Relaxed structures from a DFT study of interstitial He at the coherent twin boundary on (111) in SiC (F-43m)

They can include metastable forms and reference structures, such as a clean host or a free molecule. Learned potentials proposed many of the starting structures, and made any amorphous part.

A guest at one site (C168HeSi168), relaxed in r2SCAN:
337
Lattice="9.2414 -5.3355 0 0 10.671 0 0 0 35.2273" pbc="T T T"
C 4.621 -2.667 1.878
C 7.702 -2.667 1.878
C 0.001 0.001 1.878
C 3.081 0.001 1.878
C 6.162 0.001 1.878
C 1.541 2.668 1.878
C 4.621 2.668 1.878
C 7.702 2.668 1.878
C 0.001 5.336 1.878
C 3.081 5.336 1.878
C 6.162 5.336 1.878
C 1.541 8.004 1.878
Si 6.162 -3.556 2.506
Si 1.541 -0.889 2.506
Si 4.621 -0.889 2.506
Si 7.702 -0.889 2.506
Si 0.001 1.779 2.506
Si 3.081 1.779 2.506
Si 6.162 1.779 2.506
Si 1.541 4.447 2.506
Si 4.621 4.447 2.506
Si 7.702 4.447 2.506
Si 0.001 7.115 2.506
Si 3.081 7.115 2.506
C 6.162 -3.556 4.393
C 1.541 -0.889 4.393
C 4.621 -0.889 4.393
C 7.702 -0.889 4.393
C 0.001 1.779 4.393
C 3.081 1.779 4.393
C 6.162 1.779 4.393
C 1.541 4.447 4.393
C 4.621 4.447 4.393
C 7.702 4.447 4.393
C 0.001 7.115 4.393
C 3.081 7.115 4.393
Si 7.702 -4.446 5.02
Si 3.081 -1.778 5.02
Si 6.162 -1.778 5.02
Si 1.541 0.89 5.02
Si 4.621 0.89 5.02
Si 7.702 0.89 5.02
Si 0.001 3.558 5.02
Si 3.081 3.558 5.02
Si 6.162 3.558 5.02
Si 1.541 6.225 5.02
Si 4.621 6.225 5.02
Si 0.001 8.893 5.02
C 7.702 -4.446 6.906
C 3.081 -1.778 6.906
C 6.162 -1.778 6.906
C 1.541 0.89 6.906
C 4.622 0.89 6.906
C 7.702 0.89 6.906
C 0.001 3.558 6.906
C 3.081 3.558 6.906
C 6.162 3.558 6.906
C 1.541 6.226 6.906
C 4.621 6.226 6.906
C 0.001 8.893 6.906
Si 4.622 -2.667 7.538
Si 7.702 -2.667 7.538
Si 0.001 0.001 7.538
Si 3.081 0.001 7.538
Si 6.162 0.001 7.538
Si 1.541 2.668 7.538
Si 4.621 2.668 7.538
Si 7.702 2.668 7.538
Si 0.001 5.336 7.538
Si 3.081 5.336 7.538
Si 6.162 5.336 7.538
Si 1.541 8.004 7.538
C 4.622 -2.667 9.43
C 7.702 -2.667 9.43
C 0.001 0.001 9.43
C 3.081 0.001 9.429
C 6.162 0.001 9.43
C 1.541 2.668 9.429
C 4.621 2.668 9.429
C 7.702 2.668 9.43
C 0.001 5.336 9.43
C 3.081 5.336 9.43
C 6.161 5.336 9.43
C 1.541 8.004 9.43
Si 7.702 -4.446 10.055
Si 3.081 -1.777 10.055
Si 6.162 -1.778 10.055
Si 1.541 0.89 10.056
Si 4.621 0.89 10.055
Si 7.702 0.89 10.055
Si 0.001 3.557 10.055
Si 3.081 3.557 10.055
Si 6.161 3.557 10.055
Si 1.541 6.226 10.055
Si 4.621 6.226 10.055
Si 0 8.893 10.055
C 7.701 -4.446 11.941
C 3.081 -1.777 11.941
C 6.163 -1.778 11.941
C 1.541 0.89 11.942
C 4.621 0.89 11.942
C 7.703 0.889 11.941
C 0.002 3.557 11.941
C 3.081 3.557 11.942
C 6.16 3.557 11.941
C 1.541 6.226 11.941
C 4.621 6.226 11.942
C 0 8.893 11.941
Si 6.162 -3.557 12.57
Si 1.54 -0.889 12.569
Si 4.622 -0.889 12.569
Si 7.704 -0.89 12.568
Si 0 1.778 12.569
Si 3.081 1.779 12.572
Si 6.162 1.778 12.569
Si 1.541 4.448 12.569
Si 4.621 4.447 12.569
Si 7.7 4.446 12.568
Si 0.001 7.114 12.57
Si 3.081 7.117 12.568
C 6.162 -3.557 14.458
C 9.24 -3.559 14.455
C 4.624 -0.889 14.455
C 7.706 -0.892 14.455
C 3.081 1.779 14.458
C 6.163 1.776 14.455
C 1.542 4.449 14.455
C 4.62 4.449 14.455
C 7.697 4.444 14.455
C 0.001 7.114 14.458
C 3.081 7.119 14.455
C 1.538 9.782 14.455
Si 4.623 -2.666 15.086
Si 7.702 -2.67 15.086
Si 3.081 -0.003 15.084
Si 6.167 -0.003 15.077
Si 1.538 2.67 15.084
Si 4.624 2.67 15.084
Si 7.701 2.666 15.086
Si 0.003 5.336 15.086
Si 3.081 5.343 15.077
Si 6.159 5.336 15.086
Si 9.236 5.332 15.077
Si 1.539 8.005 15.086
C 4.624 -2.665 16.974
C 7.702 -2.672 16.974
C 3.081 -0.013 16.965
C 6.185 -0.014 16.965
C 1.529 2.675 16.965
C 4.633 2.675 16.965
C 7.701 2.664 16.974
C 0.004 5.337 16.974
C 6.158 5.337 16.974
C 9.218 5.322 16.965
C 3.081 5.363 16.965
C 1.538 8.006 16.974
Si 3.081 -1.78 17.602
Si 6.167 -1.786 17.604
Si 1.494 0.862 17.585
Si 4.668 0.862 17.585
Si 7.711 0.889 17.604
Si 9.236 3.549 17.604
Si -0.001 3.558 17.602
Si 3.081 3.611 17.585
Si 6.162 3.558 17.602
Si 1.536 6.233 17.604
Si 4.625 6.233 17.604
Si 7.692 6.224 17.605
He 3.081 1.779 18.235
C 3.081 -1.777 19.492
C 6.164 -1.781 19.492
C 1.528 0.882 19.503
C 4.634 0.882 19.503
C 7.704 0.888 19.492
C 0.001 3.556 19.492
C 3.081 3.571 19.503
C 6.16 3.556 19.492
C 9.239 3.555 19.492
C 1.54 6.228 19.492
C 4.621 6.228 19.492
C 7.698 6.224 19.492
Si 6.161 -3.557 20.121
Si 9.238 -3.559 20.124
Si 4.624 -0.891 20.124
Si 7.703 -0.891 20.121
Si 6.164 1.776 20.124
Si 1.541 4.45 20.124
Si 4.621 4.45 20.124
Si 7.699 4.445 20.121
Si 0 7.114 20.121
Si 3.081 7.116 20.121
Si 1.537 9.78 20.124
Si 3.081 1.778 20.179
C 6.161 -3.557 22.01
C 9.24 -3.556 22.013
C 4.62 -0.891 22.013
C 7.701 -0.889 22.01
C 3.081 1.778 22.039
C 6.163 1.78 22.013
C 1.539 4.447 22.013
C 4.623 4.447 22.013
C 7.702 4.447 22.01
C 0 7.114 22.01
C 3.081 7.113 22.01
C 1.541 9.78 22.013
Si 7.7 -2.667 22.639
Si 0 0 22.639
Si 3.081 -0.007 22.647
Si 6.161 0 22.639
Si 9.24 0 22.639
Si 1.534 2.671 22.647
Si 4.627 2.671 22.647
Si 7.702 2.669 22.639
Si 3.081 5.335 22.639
Si 6.162 5.336 22.639
Si 1.541 8.002 22.639
Si 4.621 8.002 22.639
C 7.7 -2.667 24.526
C 0 0 24.526
C 3.081 -0.002 24.531
C 6.161 0 24.526
C 1.538 2.669 24.531
C 4.623 2.669 24.531
C 7.702 2.668 24.526
C -0.001 5.336 24.526
C 3.081 5.335 24.526
C 6.162 5.336 24.526
C 1.54 8.002 24.526
C 4.621 8.002 24.526
Si 7.701 -4.446 25.158
Si 6.16 -1.779 25.158
Si 9.24 -1.778 25.16
Si 1.54 0.889 25.16
Si 4.621 0.889 25.16
Si 7.701 0.89 25.158
Si 3.081 3.558 25.16
Si 6.163 3.558 25.16
Si 1.54 6.224 25.158
Si 4.621 6.224 25.158
Si 0.001 8.892 25.158
Si 3.081 8.89 25.16
C 7.702 -4.446 27.051
C 3.081 -1.779 27.052
C 6.161 -1.779 27.051
C 1.54 0.889 27.052
C 4.621 0.889 27.051
C 7.701 0.89 27.051
C -0.001 3.557 27.052
C 3.081 3.557 27.051
C 6.162 3.557 27.052
C 1.54 6.224 27.051
C 4.621 6.224 27.051
C 0.001 8.893 27.051
Si 4.621 -2.668 27.677
Si 7.701 -2.668 27.677
Si 0 0 27.677
Si 3.081 0 27.677
Si 6.161 0 27.677
Si 1.54 2.668 27.677
Si 4.621 2.668 27.677
Si 7.702 2.668 27.677
Si 0 5.336 27.677
Si 3.081 5.336 27.677
Si 6.161 5.336 27.677
Si 1.54 8.003 27.677
C 4.621 -2.668 29.563
C 7.701 -2.668 29.563
C 0 0 29.563
C 3.081 0 29.563
C 6.161 0 29.563
C 1.54 2.668 29.563
C 4.621 2.668 29.563
C 7.702 2.668 29.563
C 0 5.336 29.563
C 3.081 5.336 29.563
C 6.161 5.336 29.563
C 1.54 8.003 29.563
Si 6.161 -3.557 30.191
Si 1.54 -0.889 30.191
Si 4.621 -0.889 30.191
Si 7.701 -0.889 30.191
Si 0 1.779 30.191
Si 3.081 1.779 30.191
Si 6.161 1.779 30.191
Si 1.54 4.446 30.191
Si 4.621 4.446 30.191
Si 7.701 4.446 30.191
Si 0 7.114 30.191
Si 3.081 7.114 30.191
C 6.161 -3.557 32.078
C 1.541 -0.889 32.077
C 4.621 -0.889 32.077
C 7.702 -0.889 32.077
C 0 1.779 32.077
C 3.081 1.779 32.077
C 6.161 1.779 32.077
C 1.541 4.447 32.077
C 4.621 4.447 32.077
C 7.702 4.447 32.077
C 0 7.114 32.078
C 3.081 7.114 32.077
Si 7.702 -4.446 32.705
Si 3.081 -1.778 32.705
Si 6.161 -1.778 32.705
Si 1.541 0.89 32.705
Si 4.621 0.89 32.705
Si 7.702 0.89 32.705
Si 0 3.557 32.705
Si 3.081 3.557 32.705
Si 6.161 3.557 32.705
Si 1.541 6.225 32.705
Si 4.621 6.225 32.705
Si 0 8.893 32.705
C 7.702 -4.446 34.592
C 3.081 -1.778 34.592
C 6.161 -1.778 34.592
C 1.541 0.89 34.592
C 4.621 0.89 34.592
C 7.702 0.89 34.592
C 0.001 3.558 34.592
C 3.081 3.558 34.592
C 6.161 3.558 34.592
C 1.541 6.225 34.592
C 4.621 6.225 34.592
C 0.001 8.893 34.592
Si 4.621 -2.667 35.219
Si 7.702 -2.667 35.219
Si 0.001 0.001 35.219
Si 3.081 0.001 35.219
Si 6.161 0.001 35.219
Si 1.541 2.668 35.219
Si 4.621 2.668 35.219
Si 7.702 2.668 35.219
Si 0.001 5.336 35.219
Si 3.081 5.336 35.219
Si 6.161 5.336 35.219
Si 1.541 8.004 35.219

A guest at one site (C168HeSi168), relaxed in r2SCAN:
337
Lattice="9.2414 -5.3355 0 0 10.671 0 0 0 35.2273" pbc="T T T"
C 4.621 -2.667 1.878
C 7.701 -2.667 1.878
C 0 0.001 1.878
C 3.081 0.001 1.878
C 6.161 0.001 1.878
C 1.54 2.669 1.878
C 4.621 2.669 1.878
C 7.701 2.669 1.878
C 0 5.336 1.878
C 3.081 5.336 1.878
C 6.161 5.336 1.878
C 1.54 8.004 1.878
Si 6.161 -3.556 2.505
Si 1.541 -0.888 2.505
Si 4.621 -0.888 2.505
Si 7.701 -0.888 2.505
Si 0 1.779 2.505
Si 3.081 1.779 2.505
Si 6.161 1.779 2.505
Si 1.541 4.447 2.505
Si 4.621 4.447 2.505
Si 7.701 4.447 2.505
Si 0 7.115 2.505
Si 3.081 7.115 2.505
C 6.161 -3.556 4.392
C 1.541 -0.888 4.392
C 4.621 -0.888 4.392
C 7.701 -0.888 4.392
C 0 1.779 4.392
C 3.081 1.779 4.392
C 6.161 1.779 4.392
C 1.541 4.447 4.392
C 4.621 4.447 4.392
C 7.701 4.447 4.392
C 0 7.115 4.392
C 3.081 7.115 4.392
Si 7.702 -4.445 5.019
Si 3.081 -1.778 5.019
Si 6.161 -1.778 5.019
Si 1.541 0.89 5.019
Si 4.621 0.89 5.019
Si 7.701 0.89 5.019
Si 0 3.558 5.019
Si 3.081 3.558 5.019
Si 6.161 3.558 5.019
Si 1.541 6.226 5.019
Si 4.621 6.226 5.019
Si 0 8.893 5.019
C 7.702 -4.445 6.905
C 3.081 -1.778 6.905
C 6.161 -1.778 6.905
C 1.541 0.89 6.905
C 4.621 0.89 6.905
C 7.701 0.89 6.905
C 0 3.558 6.905
C 3.081 3.558 6.905
C 6.161 3.558 6.905
C 1.541 6.226 6.905
C 4.621 6.226 6.905
C 0 8.893 6.905
Si 4.621 -2.667 7.536
Si 7.702 -2.667 7.536
Si 0 0.001 7.537
Si 3.081 0.001 7.536
Si 6.161 0.001 7.537
Si 1.541 2.669 7.536
Si 4.621 2.668 7.536
Si 7.701 2.669 7.536
Si 0 5.337 7.536
Si 3.081 5.336 7.537
Si 6.161 5.336 7.536
Si 1.541 8.004 7.536
C 4.622 -2.667 9.428
C 7.702 -2.667 9.428
C 0 0.001 9.428
C 3.081 0 9.428
C 6.161 0.001 9.429
C 1.541 2.669 9.428
C 4.62 2.668 9.428
C 7.701 2.669 9.428
C 0 5.337 9.428
C 3.081 5.336 9.429
C 6.161 5.336 9.428
C 1.541 8.004 9.428
Si 7.701 -4.445 10.053
Si 3.082 -1.778 10.053
Si 6.162 -1.778 10.054
Si 1.541 0.89 10.053
Si 4.621 0.89 10.054
Si 7.702 0.89 10.054
Si 0 3.559 10.053
Si 3.081 3.558 10.054
Si 6.16 3.557 10.053
Si 1.541 6.226 10.054
Si 4.621 6.225 10.054
Si 0 8.893 10.053
C 7.701 -4.446 11.939
C 3.083 -1.779 11.938
C 6.162 -1.778 11.941
C 1.541 0.89 11.939
C 4.621 0.889 11.941
C 7.701 0.891 11.941
C 0.001 3.56 11.938
C 3.08 3.557 11.941
C 6.159 3.556 11.938
C 1.541 6.226 11.941
C 4.622 6.225 11.941
C 0.001 8.893 11.939
Si 6.162 -3.557 12.568
Si 1.543 -0.89 12.564
Si 4.622 -0.89 12.568
Si 7.702 -0.887 12.568
Si 0.001 1.782 12.564
Si 3.081 1.779 12.568
Si 6.16 1.779 12.568
Si 1.54 4.448 12.568
Si 4.62 4.446 12.568
Si 7.699 4.445 12.564
Si 0.001 7.115 12.568
Si 3.082 7.114 12.568
C 1.545 -0.891 14.448
C 0 1.784 14.448
C 7.697 4.444 14.448
C 6.162 -3.557 14.456
C 4.623 -0.89 14.455
C 7.702 -0.887 14.455
C 3.081 1.779 14.456
C 6.159 1.778 14.455
C 1.541 4.449 14.455
C 4.619 4.445 14.455
C 0.001 7.115 14.456
C 3.083 7.114 14.455
Si 4.622 -2.668 15.085
Si 7.702 -2.664 15.08
Si 0.001 0 15.06
Si 3.083 -0.001 15.08
Si 6.161 0 15.085
Si 1.541 2.671 15.081
Si 4.621 2.668 15.085
Si 7.699 2.667 15.081
Si 0.001 5.337 15.085
Si 3.081 5.336 15.085
Si 6.159 5.334 15.081
Si 1.543 8.003 15.08
C 0.001 0 16.924
C 4.621 -2.667 16.974
C 7.698 -2.658 16.969
C 3.091 -0.001 16.969
C 6.161 0 16.974
C 1.545 2.677 16.969
C 4.622 2.668 16.974
C 7.696 2.66 16.969
C 0.001 5.335 16.974
C 3.081 5.336 16.974
C 6.151 5.335 16.969
C 1.547 7.996 16.969
Si 7.679 -4.433 17.585
Si 3.081 -1.778 17.603
Si 6.158 -1.775 17.604
Si 1.563 0.903 17.585
Si 4.626 0.891 17.604
Si 7.7 0.885 17.604
Si 0 3.558 17.603
Si 3.084 3.561 17.604
Si 6.161 3.557 17.603
Si 1.542 6.22 17.604
Si 4.616 6.226 17.604
Si 0 8.867 17.585
He 0 0 18.861
C 7.661 -4.422 19.51
C 3.089 -1.783 19.494
C 6.157 -1.773 19.493
C 1.581 0.913 19.51
C 4.628 0.891 19.493
C 7.699 0.883 19.493
C 0 3.567 19.494
C 3.086 3.563 19.493
C 6.153 3.553 19.494
C 1.543 6.218 19.493
C 4.614 6.226 19.493
C 0 8.846 19.51
Si 6.141 -3.545 20.13
Si 1.562 -0.902 20.141
Si 4.623 -0.885 20.122
Si 7.697 -0.889 20.122
Si 0 1.804 20.141
Si 3.101 1.79 20.13
Si 6.164 1.775 20.122
Si 1.545 4.446 20.122
Si 7.68 4.434 20.141
Si 4.619 4.451 20.122
Si 0 7.091 20.13
Si 3.078 7.111 20.122
C 6.155 -3.553 22.018
C 1.544 -0.891 22.022
C 4.62 -0.888 22.012
C 7.7 -0.89 22.012
C 0 1.783 22.022
C 3.087 1.782 22.018
C 6.163 1.779 22.012
C 1.541 4.446 22.012
C 4.621 4.448 22.012
C 7.698 4.444 22.022
C 0 7.107 22.018
C 3.079 7.114 22.012
Si 4.617 -2.665 22.643
Si 7.697 -2.666 22.643
Si 0 0 22.641
Si 3.084 0.003 22.643
Si 6.161 0 22.64
Si 1.544 2.669 22.643
Si 4.625 2.67 22.643
Si 7.702 2.664 22.643
Si 0 5.332 22.643
Si 3.081 5.336 22.64
Si 6.158 5.339 22.643
Si 1.54 8 22.643
C 4.619 -2.666 24.529
C 7.7 -2.667 24.529
C 0 0 24.527
C 3.082 0.001 24.529
C 6.161 0 24.527
C 1.542 2.669 24.529
C 4.623 2.669 24.529
C 7.702 2.667 24.529
C 0 5.333 24.529
C 3.081 5.336 24.527
C 6.16 5.337 24.529
C 1.54 8.002 24.529
Si 7.701 -4.446 25.16
Si 3.08 -1.778 25.161
Si 6.16 -1.778 25.16
Si 1.541 0.89 25.16
Si 4.622 0.89 25.16
Si 7.702 0.888 25.16
Si 0 3.556 25.161
Si 3.082 3.558 25.16
Si 6.162 3.558 25.161
Si 1.54 6.224 25.16
Si 4.62 6.226 25.16
Si 0 8.892 25.16
C 7.701 -4.446 27.052
C 3.08 -1.778 27.052
C 6.161 -1.778 27.052
C 1.54 0.89 27.052
C 4.621 0.89 27.052
C 7.701 0.889 27.052
C 0 3.557 27.052
C 3.081 3.558 27.052
C 6.162 3.558 27.052
C 1.54 6.225 27.052
C 4.62 6.226 27.052
C 0 8.893 27.052
Si 4.62 -2.667 27.678
Si 7.701 -2.667 27.677
Si 0 0.001 27.677
Si 3.081 0.001 27.677
Si 6.161 0 27.678
Si 1.541 2.668 27.677
Si 4.621 2.668 27.678
Si 7.702 2.668 27.677
Si 0 5.336 27.678
Si 3.081 5.336 27.678
Si 6.161 5.336 27.677
Si 1.54 8.004 27.677
C 4.621 -2.667 29.564
C 7.701 -2.667 29.564
C 0 0.001 29.563
C 3.081 0.001 29.564
C 6.161 0.001 29.564
C 1.541 2.668 29.564
C 4.621 2.668 29.564
C 7.701 2.668 29.564
C 0 5.336 29.564
C 3.081 5.336 29.564
C 6.161 5.336 29.564
C 1.54 8.004 29.564
Si 6.161 -3.556 30.191
Si 1.54 -0.889 30.191
Si 4.621 -0.889 30.191
Si 7.701 -0.889 30.191
Si 0 1.779 30.191
Si 3.081 1.779 30.191
Si 6.161 1.779 30.191
Si 1.54 4.447 30.191
Si 4.621 4.447 30.191
Si 7.701 4.447 30.191
Si 0 7.115 30.191
Si 3.081 7.115 30.191
C 6.161 -3.556 32.078
C 1.54 -0.889 32.078
C 4.621 -0.889 32.078
C 7.701 -0.889 32.078
C 0 1.779 32.078
C 3.081 1.779 32.078
C 6.161 1.779 32.078
C 1.54 4.447 32.078
C 4.621 4.447 32.078
C 7.701 4.447 32.078
C 0 7.115 32.078
C 3.081 7.115 32.078
Si 7.701 -4.446 32.705
Si 3.081 -1.778 32.705
Si 6.161 -1.778 32.705
Si 1.54 0.89 32.705
Si 4.621 0.89 32.705
Si 7.701 0.89 32.705
Si 0 3.558 32.705
Si 3.081 3.558 32.705
Si 6.161 3.558 32.705
Si 1.54 6.225 32.705
Si 4.621 6.226 32.705
Si 0 8.893 32.705
C 7.701 -4.445 34.592
C 3.081 -1.778 34.592
C 6.161 -1.778 34.592
C 1.54 0.89 34.592
C 4.621 0.89 34.592
C 7.701 0.89 34.592
C 0 3.558 34.592
C 3.081 3.558 34.592
C 6.161 3.558 34.592
C 1.54 6.226 34.592
C 4.621 6.226 34.592
C 0 8.893 34.592
Si 4.621 -2.667 35.219
Si 7.701 -2.667 35.219
Si 0 0.001 35.219
Si 3.081 0.001 35.219
Si 6.161 0.001 35.219
Si 1.54 2.669 35.219
Si 4.621 2.669 35.219
Si 7.701 2.669 35.219
Si 0 5.336 35.219
Si 3.081 5.336 35.219
Si 6.161 5.336 35.219
Si 1.54 8.004 35.219
